Relaxed point defects in AgAu6Sc7O14 (P-1)

Each is one defect in a periodic cell, named by the atoms that it adds and removes. Nearby atoms may have rearranged, and its site needn't be the most stable one. Unless it was free, the lattice is the bulk crystal's, which may come from another functional.

Au in place of one Sc atom (Ag4Au25O56Sc27, charge -2), relaxed in r2SCAN:
112
Lattice="7.9336 -6.6947 -6.1119 1.2198 -1.4081 12.2224 -7.9339 -8.103 6.1114" pbc="T T T"
O 5.522 -8.825 -4.073
Sc 6.115 -7.057 -3.06
O 4.274 -7.382 -2.103
O 3.656 -4.241 -2.026
Au 2.416 -12.684 0.041
Au 4.891 -10.527 0.035
Au 1.876 -9.516 0.009
Au 7.301 -8.473 0.012
Ag 4.26 -7.408 -0.001
Au 1.267 -6.329 0.016
Au 3.66 -4.253 0.006
Au 0.599 -3.176 0.01
O -0.974 -8.411 1.936
O -0.594 -11.67 2.03
O 1.886 -9.54 2.042
O 7.296 -8.47 2.045
O 1.251 -6.309 2.048
O 3.656 -4.255 2.04
O 0.028 -14.813 2.117
O 2.455 -12.691 2.07
O 4.889 -10.572 2.075
O 4.276 -7.414 2.104
O -1.851 -5.271 2.065
O 0.62 -3.16 2.06
Sc -0.053 -9.836 3.035
Sc 2.414 -7.759 3.044
Sc 0.616 -13.045 3.066
Sc 3.042 -10.924 3.089
Sc 5.477 -8.799 3.075
Sc -0.654 -6.759 3.058
Sc 4.872 -5.67 3.055
Sc 1.826 -4.588 3.078
Sc -1.206 -3.546 3.062
Sc 1.219 -1.4 3.106
Sc -2.397 -11.959 3.162
Sc -3.625 -5.636 3.24
O 0.629 -8.111 4.033
O -1.198 -13.431 4.092
O 1.241 -11.285 4.072
O -1.677 -10.361 4.121
O 3.652 -9.167 4.091
O 6.123 -7.057 4.082
O 3.042 -5.993 4.087
O 0.024 -4.918 4.078
O -3.036 -3.784 4.108
O 2.478 -2.82 4.068
O -0.61 -1.787 4.09
O -5.207 -9.23 4.191
O -2.339 -6.849 4.173
Au 1.831 -14.437 6.129
Au -1.229 -13.431 6.119
Au 4.274 -12.261 6.146
Au 1.243 -11.265 6.108
Au -1.764 -10.245 6.103
Au 3.638 -9.156 6.122
Ag -7.925 -8.104 6.117
Ag 0.614 -8.101 6.127
Au 6.157 -7.111 6.126
Au 3.011 -6.015 6.127
Au 0.014 -4.941 6.122
Au 2.448 -2.83 6.103
Au -5.021 -9.179 6.162
Au -2.39 -6.991 6.155
O -1.228 -13.421 8.147
O -1.814 -10.213 8.132
O 2.405 -2.84 8.132
O 1.821 -14.417 8.159
O 4.282 -12.283 8.189
O 1.246 -11.258 8.153
O -4.905 -9.155 8.181
O 3.632 -9.151 8.155
O 0.623 -8.103 8.231
O 6.146 -7.074 8.161
O -2.422 -7.023 8.184
O 3.023 -6.003 8.166
O -0.003 -4.945 8.171
Sc -0.601 -11.639 9.106
Sc -3.652 -10.563 9.113
Sc 4.304 -7.391 9.129
Sc 0.021 -14.814 9.165
Sc 2.466 -12.679 9.155
Sc 4.891 -10.539 9.161
Sc 1.825 -9.495 9.214
Sc -1.212 -8.46 9.161
Sc -4.25 -7.411 9.16
Sc 1.227 -6.351 9.19
Sc -1.822 -5.28 9.196
Sc 3.684 -4.199 9.185
Sc 0.624 -3.159 9.182
O -2.433 -11.984 10.083
O -0.025 -9.903 10.149
O -3.045 -8.83 10.078
O 1.196 -1.398 10.119
O 0.606 -13.024 10.165
O 3.062 -10.909 10.192
O -6.069 -7.744 10.207
O 2.48 -7.745 10.2
O -0.621 -6.694 10.212
O -3.652 -5.639 10.207
O 1.814 -4.596 10.187
O -1.215 -3.516 10.193
Au -2.439 -12.276 12.074
Ag -3.158 -8.432 12.113
Au 0.621 -13.067 12.213
Au 0.087 -9.864 12.171
Au -1.188 -3.52 12.229
Au -0.619 -6.685 12.254
O -2.45 -12.366 14.115
Au -2.411 -10.299 14.11
O -3.204 -8.429 14.227
Sc -4.851 -9.176 15.307
O -4.319 -7.372 16.353

Sc in place of one Ag atom (Ag9Au60O140Sc71, charge +2), relaxed in r2SCAN:
280
Lattice="-5.4915 8.8068 -12.222 4.8819 14.0937 6.1115 17.0872 0.0003 -0.0008" pbc="T T T"
O -2.497 7.755 -10.198
O 6.077 7.753 -10.195
O 11.6 8.811 -10.234
O 0.002 9.883 -10.188
O 8.58 9.871 -10.195
O -3.087 10.907 -10.183
O 5.486 10.918 -10.177
O 10.997 11.943 -10.191
O 2.44 11.967 -10.185
O -0.62 13.041 -10.178
O 7.937 13.035 -10.174
O 3.048 8.813 -10.113
Sc 1.219 8.459 -9.161
Sc -1.814 9.504 -9.172
Sc 6.714 9.503 -9.184
Sc 0.614 11.637 -9.162
Sc 9.152 11.641 -9.156
Sc -2.44 12.685 -9.168
Sc 6.097 12.677 -9.161
Sc 3.058 13.754 -9.188
Sc 11.601 13.764 -9.192
Sc 4.252 7.414 -9.147
Sc 12.818 7.394 -9.086
Sc 9.737 8.453 -9.115
Sc 3.652 10.558 -9.15
Sc 12.204 10.584 -9.091
Sc -0.012 14.81 -9.149
Sc 8.528 14.811 -9.145
O -3.038 5.995 -8.156
O 5.508 6.001 -8.162
O -0.63 8.098 -8.226
O 7.928 8.1 -8.22
O -1.232 11.266 -8.162
O 7.334 11.257 -8.163
O 4.267 12.34 -8.154
O 12.811 12.344 -8.151
O 1.228 13.392 -8.16
O 9.785 13.383 -8.165
O 3.656 15.5 -8.222
O 12.203 15.494 -8.223
O 2.421 7.033 -8.145
O 10.974 7.05 -8.149
O 4.91 9.166 -8.148
O 13.431 9.164 -8.148
O 1.809 10.228 -8.139
O 10.369 10.213 -8.143
O -1.848 14.425 -8.146
O 6.701 14.425 -8.146
O 0.636 16.566 -8.14
O 9.186 16.559 -8.143
O 6.084 17.628 -8.139
O 14.631 17.627 -8.133
Au -0.01 4.943 -6.108
Au 8.541 4.959 -6.112
Au 5.513 5.993 -6.123
Au 14.059 5.991 -6.114
Au 2.41 7.039 -6.112
Au 10.957 7.05 -6.109
Ag -0.611 8.101 -6.11
Ag 7.916 8.101 -6.103
Au 4.912 9.166 -6.113
Au 13.446 9.163 -6.107
Au 1.808 10.21 -6.101
Au 10.356 10.205 -6.097
Au 7.332 11.246 -6.115
Au -1.225 11.252 -6.114
Au 4.269 12.344 -6.109
Au 12.811 12.348 -6.102
Au 1.24 13.391 -6.121
Au 9.793 13.381 -6.123
Au 6.688 14.435 -6.112
Au 15.228 14.441 -6.112
Ag 3.67 15.49 -6.112
Ag 12.203 15.493 -6.111
Au 0.636 16.582 -6.109
Au 9.191 16.565 -6.109
Au 6.08 17.615 -6.102
Au 14.627 17.619 -6.098
Au 3.052 18.66 -6.117
Au 11.61 18.667 -6.113
Au -0.016 19.821 -6.105
Au 8.539 19.752 -6.105
Au 5.497 20.793 -6.12
Au 14.116 20.84 -6.121
Au 10.963 21.841 -6.114
Au 2.341 21.869 -6.112
Sc -0.577 22.885 -6.109
O 3.053 3.845 -4.065
O 11.607 3.86 -4.07
O -0.008 4.924 -4.06
O 8.542 4.938 -4.067
O 5.508 5.973 -4.086
O 14.056 5.973 -4.079
O 2.412 7.034 -4.079
O 10.959 7.04 -4.077
O 4.897 9.175 -4.08
O 13.443 9.176 -4.076
O 1.818 10.21 -4.063
O 10.361 10.213 -4.061
O 7.329 11.258 -4.074
O 15.871 11.261 -4.072
O 4.269 12.34 -4.065
O 12.814 12.342 -4.06
O 1.24 13.381 -4.086
O 9.788 13.379 -4.087
O 6.686 14.445 -4.08
O 15.231 14.45 -4.08
O 0.625 16.588 -4.08
O 9.174 16.584 -4.077
O 6.092 17.617 -4.064
O 14.639 17.627 -4.063
O 3.052 18.667 -4.077
O 11.602 18.669 -4.074
O 8.539 19.743 -4.062
O 17.085 19.77 -4.071
O 5.503 20.782 -4.086
O 14.069 20.801 -4.093
O -0.607 8.102 -3.998
O 7.936 8.107 -3.994
O 3.665 15.509 -4.002
O 12.214 15.514 -4
Sc 1.227 3.536 -3.066
Sc 9.768 3.533 -3.059
Sc 6.713 4.569 -3.06
Sc 15.249 4.577 -3.052
Sc 3.67 5.649 -3.082
Sc 12.208 5.653 -3.069
Sc 6.101 7.75 -3.056
Sc 14.646 7.753 -3.053
Sc 3.066 8.793 -3.078
Sc 11.608 8.796 -3.069
Sc 5.497 10.931 -3.061
Sc 14.041 10.933 -3.052
Sc 2.438 11.968 -3.059
Sc 10.982 11.97 -3.051
Sc 7.942 13.048 -3.086
Sc 16.484 13.049 -3.081
Sc 1.832 15.148 -3.057
Sc 10.377 15.151 -3.056
Sc 7.34 16.195 -3.075
Sc 15.881 16.195 -3.069
Sc 1.229 18.324 -3.058
Sc 9.765 18.332 -3.05
Sc 6.71 19.369 -3.052
Sc 3.677 20.442 -3.082
Sc 12.199 20.446 -3.083
Sc 4.279 2.456 -3.028
Sc 12.802 2.459 -3.029
Sc 0.597 6.707 -3.041
Sc 9.138 6.707 -3.036
Sc -0.005 9.852 -3.031
Sc 8.536 9.853 -3.025
Sc 4.87 14.105 -3.041
Sc 13.413 14.108 -3.034
Sc 4.27 17.249 -3.04
Sc 12.808 17.253 -3.03
Sc 15.25 19.366 -3.045
O 4.264 7.388 -2.111
O 12.813 7.393 -2.108
O 3.664 10.559 -2.052
O 6.117 12.688 -2.051
O 8.542 14.794 -2.117
O 17.085 14.799 -2.113
O 16.486 17.978 -2.051
O 2.408 2.1 -2.019
O 10.974 2.12 -2.025
O -0.605 3.134 -2.039
O 7.939 3.159 -2.049
O 4.875 4.233 -2.037
O 13.427 4.234 -2.033
O 1.839 5.274 -2.048
O 10.386 5.285 -2.047
O 7.304 6.318 -2.034
O 15.854 6.313 -2.031
O 1.248 8.451 -2.032
O 9.792 8.457 -2.031
O 6.69 9.522 -2.025
O 15.239 9.52 -2.025
O 12.209 10.562 -2.046
O 0.607 11.641 -2.039
O 9.149 11.643 -2.038
O 14.661 12.692 -2.049
O 3.035 13.725 -2.034
O 11.581 13.726 -2.032
O 5.52 15.861 -2.033
O 14.066 15.867 -2.032
O 2.422 16.929 -2.031
O 10.97 16.928 -2.025
O 7.936 17.964 -2.044
O 4.872 19.042 -2.041
O 13.425 19.056 -2.046
Ag 8.544 0.002 0
Au 14.137 1.034 0.002
Au 5.514 1.061 0.003
Au 2.359 2.063 0.009
Au 10.979 2.109 0.009
Au 16.493 3.082 -0.004
Au 7.938 3.15 -0.006
Au 4.866 4.234 0.002
Au 13.427 4.24 0.007
Au 1.851 5.282 -0.013
Au 10.397 5.286 -0.009
Au 7.286 6.336 -0.002
Au 15.842 6.32 -0.002
Ag 4.275 7.408 -0.001
Ag 12.809 7.41 0.002
Au 1.25 8.46 0
Au 9.789 8.465 0.001
Au 6.684 9.52 0.012
Au 15.238 9.511 0.01
Au 3.667 10.552 -0.01
Au 12.209 10.557 -0.002
Au 17.703 11.649 0.002
Au 9.145 11.655 0.004
Au 6.122 12.695 -0.014
Au 14.671 12.691 -0.01
Au 3.033 13.739 -0.002
Au 11.566 13.736 0.001
Ag 8.562 14.801 -0.009
Ag 17.09 14.801 -0.001
Au 5.519 15.851 -0.001
Au 14.068 15.864 0
Au 2.42 16.909 0.005
Au 10.964 16.909 0.012
Au 7.936 17.943 0.001
Au 16.488 17.96 -0.003
O 1.847 5.274 2.022
O 10.394 5.274 2.028
O 7.292 6.343 2.033
O 15.841 6.335 2.029
O 9.777 8.477 2.035
O 18.326 8.476 2.035
O 15.25 9.509 2.049
O 3.668 10.557 2.039
O 12.21 10.562 2.043
O 6.109 12.687 2.031
O 14.669 12.674 2.028
O 3.048 13.74 2.039
O 11.568 13.736 2.037
O 5.501 15.852 2.039
O 14.057 15.869 2.034
O 19.518 16.904 2.047
O 4.275 7.407 2.112
O 12.821 7.402 2.112
O 6.693 9.519 2.054
O 9.144 11.645 2.053
O 17.71 11.635 2.051
O 8.552 14.802 2.108
O 17.107 14.804 2.114
O 10.97 16.901 2.051
Sc 7.95 8.09 3.035
Sc 16.49 8.092 3.038
Sc 10.381 10.225 3.049
Sc 7.326 11.261 3.046
Sc 4.273 12.318 2.979
Sc 12.827 12.343 3.039
Sc 6.74 14.45 2.997
Sc 3.66 15.506 2.989
Sc 12.226 15.488 3.036
Sc 2.441 7.047 3.056
Sc 10.985 7.048 3.056
Sc 4.877 9.137 3.08
Sc 13.42 9.148 3.077
Sc 18.918 10.217 3.058
Sc 15.864 11.265 3.051
Sc 9.765 13.399 3.073
Sc 18.292 13.398 3.061
Sc 15.259 14.443 3.05
O 13.429 14.089 4.003
O 8.541 9.867 4.063
O 17.098 9.861 4.067
O 14.038 10.935 4.074
O 5.481 10.958 4.082
O 10.991 11.985 4.067
O 19.565 11.994 4.071
O 7.898 13.033 4.086
O 16.476 13.018 4.077
O 4.882 14.089 4.125
O 10.401 15.149 4.084
O 18.972 15.146 4.088

Sc in place of one Au atom (Ag10Au59O140Sc71, charge +2), loosely relaxed in r2SCAN:
280
Lattice="-5.4915 8.8068 -12.222 4.8819 14.0937 6.1115 17.0872 0.0003 -0.0008" pbc="T T T"
O -2.474 7.755 -10.19
O 6.078 7.761 -10.193
O 0.01 9.889 -10.187
O 8.566 9.901 -10.19
O -3.067 10.927 -10.179
O 5.483 10.93 -10.176
O 2.437 11.971 -10.182
O 10.991 12.018 -10.185
O -0.628 13.048 -10.179
O 7.939 13.06 -10.196
O 3.055 8.821 -10.115
O 11.596 8.822 -10.12
Sc 4.258 7.417 -9.155
Sc 1.221 8.458 -9.173
Sc 9.762 8.461 -9.161
Sc -1.819 9.5 -9.182
Sc 6.723 9.508 -9.182
Sc 12.202 10.549 -9.156
Sc 0.612 11.635 -9.162
Sc 9.148 11.641 -9.156
Sc -2.437 12.667 -9.16
Sc 6.09 12.682 -9.163
Sc 3.05 13.756 -9.187
Sc 8.518 14.816 -9.172
Sc 5.48 15.858 -9.163
Sc 14.039 15.857 -9.156
Sc 12.8 7.415 -9.146
Sc 3.653 10.561 -9.147
Sc 11.6 13.742 -9.067
Sc -0.018 14.812 -9.143
O -3.042 6.001 -8.157
O 5.504 6.004 -8.161
O 2.425 7.033 -8.155
O -0.617 8.103 -8.23
O 7.93 8.112 -8.224
O -1.224 11.272 -8.154
O 7.328 11.283 -8.16
O 4.268 12.351 -8.151
O 1.222 13.396 -8.16
O 9.756 13.415 -8.155
O 6.713 14.437 -8.155
O 3.653 15.499 -8.22
O 12.201 15.505 -8.2
O 10.967 7.039 -8.145
O 4.91 9.172 -8.146
O 13.445 9.175 -8.141
O 1.811 10.232 -8.137
O 10.362 10.249 -8.145
O 12.817 12.335 -8.138
O -1.864 14.428 -8.146
O 9.173 16.542 -8.149
O 0.624 16.562 -8.142
O 6.083 17.623 -8.141
O 14.61 17.623 -8.143
Au -0.008 4.953 -6.121
Au 8.54 4.958 -6.106
Au 5.513 5.999 -6.122
Au 14.063 6.003 -6.118
Au 2.419 7.045 -6.127
Au 10.957 7.048 -6.111
Ag -0.627 8.112 -6.121
Ag 7.927 8.106 -6.111
Au 4.91 9.171 -6.111
Au 13.457 9.168 -6.106
Au 1.804 10.208 -6.098
Au 10.356 10.225 -6.104
Au -1.223 11.251 -6.108
Au 7.327 11.266 -6.114
Au 12.814 12.347 -6.092
Au 4.264 12.351 -6.107
Au 1.233 13.389 -6.12
Au 9.779 13.405 -6.112
Au 6.689 14.446 -6.116
Au 15.219 14.44 -6.109
Ag 3.66 15.502 -6.108
Ag 12.213 15.515 -6.087
Au 0.63 16.564 -6.106
Au 9.179 16.553 -6.109
Au 6.078 17.61 -6.102
Au 14.612 17.614 -6.101
Au 3.049 18.654 -6.114
Au 11.596 18.654 -6.108
Au -0.011 19.744 -6.104
Au 8.542 19.739 -6.111
Au 5.511 20.787 -6.124
Au 14.051 20.79 -6.121
Au 2.407 21.84 -6.112
Au 10.956 21.838 -6.114
Ag -0.607 22.863 -6.11
Ag 7.929 22.894 -6.112
O 3.045 3.874 -4.064
O 11.609 3.868 -4.063
O -0.012 4.932 -4.073
O 8.54 4.941 -4.06
O 5.506 5.979 -4.083
O 14.066 5.99 -4.074
O 2.431 7.045 -4.091
O 10.96 7.044 -4.076
O 4.888 9.175 -4.075
O 13.45 9.17 -4.067
O 1.81 10.195 -4.056
O 10.362 10.214 -4.064
O 15.863 11.249 -4.063
O 7.32 11.262 -4.07
O 4.261 12.336 -4.061
O 12.814 12.336 -4.051
O 1.232 13.374 -4.082
O 9.781 13.38 -4.077
O 6.678 14.445 -4.081
O 15.223 14.442 -4.075
O 0.623 16.579 -4.073
O 9.168 16.581 -4.075
O 6.087 17.612 -4.064
O 14.63 17.617 -4.061
O 3.048 18.662 -4.071
O 11.598 18.666 -4.067
O 8.542 19.743 -4.067
O 17.084 19.745 -4.059
O 5.508 20.783 -4.088
O 14.054 20.79 -4.084
O -0.627 8.104 -4.006
O 7.933 8.108 -3.998
O 3.658 15.505 -3.997
O 12.208 15.509 -3.982
Sc 0.608 6.71 -3.163
Sc 1.227 3.525 -3.064
Sc 9.766 3.532 -3.057
Sc 6.712 4.571 -3.056
Sc 15.244 4.569 -3.09
Sc 3.683 5.65 -3.078
Sc 12.202 5.655 -3.078
Sc 6.103 7.753 -3.057
Sc 14.634 7.753 -3.051
Sc 3.074 8.799 -3.067
Sc 11.6 8.801 -3.078
Sc 5.493 10.934 -3.057
Sc 2.433 11.971 -3.061
Sc 7.933 13.054 -3.078
Sc 16.477 13.053 -3.08
Sc 1.826 15.152 -3.051
Sc 7.333 16.197 -3.071
Sc 15.878 16.199 -3.072
Sc 9.765 18.336 -3.051
Sc 6.708 19.372 -3.065
Sc 15.25 19.374 -3.054
Sc 3.665 20.448 -3.086
Sc 12.21 20.454 -3.078
Sc 4.265 2.452 -3.034
Sc 12.804 2.452 -3.027
Sc 9.136 6.709 -3.038
Sc -0.011 9.858 -3.037
Sc 8.534 9.857 -3.033
Sc 14.031 10.936 -3.045
Sc 10.976 11.972 -3.049
Sc 4.863 14.109 -3.035
Sc 13.407 14.109 -3.023
Sc 10.37 15.156 -3.043
Sc 4.261 17.252 -3.037
Sc 12.806 17.26 -3.022
Sc 1.221 18.332 -3.049
O 4.262 7.392 -2.101
O 12.814 7.397 -2.1
O 8.533 14.795 -2.108
O 17.077 14.791 -2.109
O 2.412 2.131 -2.023
O 10.969 2.124 -2.024
O -0.615 3.193 -2.022
O 7.936 3.164 -2.047
O 4.868 4.246 -2.031
O 13.442 4.258 -2.031
O 1.819 5.309 -2.037
O 10.389 5.29 -2.046
O 7.305 6.324 -2.033
O 1.224 8.419 -2.026
O 9.789 8.46 -2.032
O 6.69 9.524 -2.027
O 15.238 9.499 -2.004
O 3.653 10.555 -2.04
O 12.207 10.557 -2.042
O 0.599 11.628 -2.039
O 9.144 11.642 -2.04
O 6.108 12.687 -2.046
O 14.658 12.682 -2.04
O 3.028 13.716 -2.031
O 11.574 13.722 -2.027
O 5.515 15.859 -2.029
O 14.063 15.861 -2.026
O 2.42 16.922 -2.022
O 10.962 16.928 -2.02
O 7.932 17.966 -2.046
O 16.475 17.966 -2.043
O 4.876 19.042 -2.049
O 13.421 19.049 -2.037
O 15.888 6.324 -1.924
Au 5.516 1.063 0.002
Au 14.075 1.071 0.003
Au 2.416 2.111 0.01
Au 10.969 2.118 0.011
Au 7.935 3.157 -0.002
Au 16.463 3.249 0.008
Au 4.855 4.254 0.005
Au 13.465 4.296 -0.003
Au 1.855 5.273 -0.008
Au 10.394 5.287 -0.009
Au 7.29 6.337 0.001
Sc 16.319 6.25 0.001
Ag 4.325 7.418 0.003
Ag 12.717 7.433 -0.003
Au 1.196 8.422 -0.005
Au 9.781 8.466 0
Au 15.244 9.431 0.018
Au 6.687 9.514 0.01
Au 3.645 10.54 -0.002
Au 12.212 10.553 0
Au 9.142 11.649 0.003
Au 17.689 11.64 0
Au 6.116 12.692 -0.008
Au 14.67 12.68 -0.007
Au 3.018 13.737 0.002
Au 11.562 13.734 0.005
Ag 8.539 14.807 0.002
Ag 17.087 14.816 0.001
Au 5.514 15.867 0.005
Au 14.066 15.864 0.006
Au 2.42 16.914 0.013
Au 10.957 16.913 0.016
Au 7.931 17.959 -0.001
Au 16.486 17.958 0.002
O 15.876 6.337 1.922
O 1.813 5.274 2.02
O 10.389 5.279 2.027
O 7.284 6.342 2.035
O 9.77 8.474 2.034
O 18.292 8.456 2.016
O 6.689 9.509 2.05
O 15.252 9.475 2.043
O 3.651 10.556 2.036
O 12.21 10.555 2.041
O 9.143 11.636 2.048
O 17.689 11.631 2.041
O 6.107 12.678 2.031
O 14.66 12.668 2.027
O 3.022 13.746 2.037
O 11.566 13.737 2.038
O 5.494 15.883 2.043
O 14.051 15.872 2.039
O 4.257 7.402 2.107
O 12.815 7.405 2.093
O 8.538 14.809 2.114
O 17.093 14.809 2.114
O 10.966 16.911 2.056
O 19.519 16.916 2.056
Sc 7.939 8.094 3.042
Sc 15.856 11.269 3.049
Sc 4.27 12.346 3.042
Sc 12.814 12.344 3.043
Sc 3.67 15.485 3.045
Sc 12.216 15.488 3.041
Sc 16.481 8.1 3.104
Sc 4.87 9.149 3.08
Sc 13.405 9.149 3.08
Sc 10.369 10.228 3.053
Sc 18.917 10.233 3.052
Sc 7.313 11.266 3.056
Sc 9.745 13.401 3.071
Sc 18.289 13.402 3.07
Sc 6.709 14.444 3.053
Sc 15.254 14.444 3.055
O 4.871 14.094 4.009
O 13.423 14.087 4.001
O 8.54 9.859 4.062
O 17.086 9.857 4.064
O 5.476 10.933 4.071
O 14.036 10.922 4.065
O 10.989 11.981 4.06
O 19.527 11.977 4.061
O 7.909 13.021 4.076
O 16.459 13.01 4.073
O 10.394 15.155 4.08
O 18.945 15.154 4.085
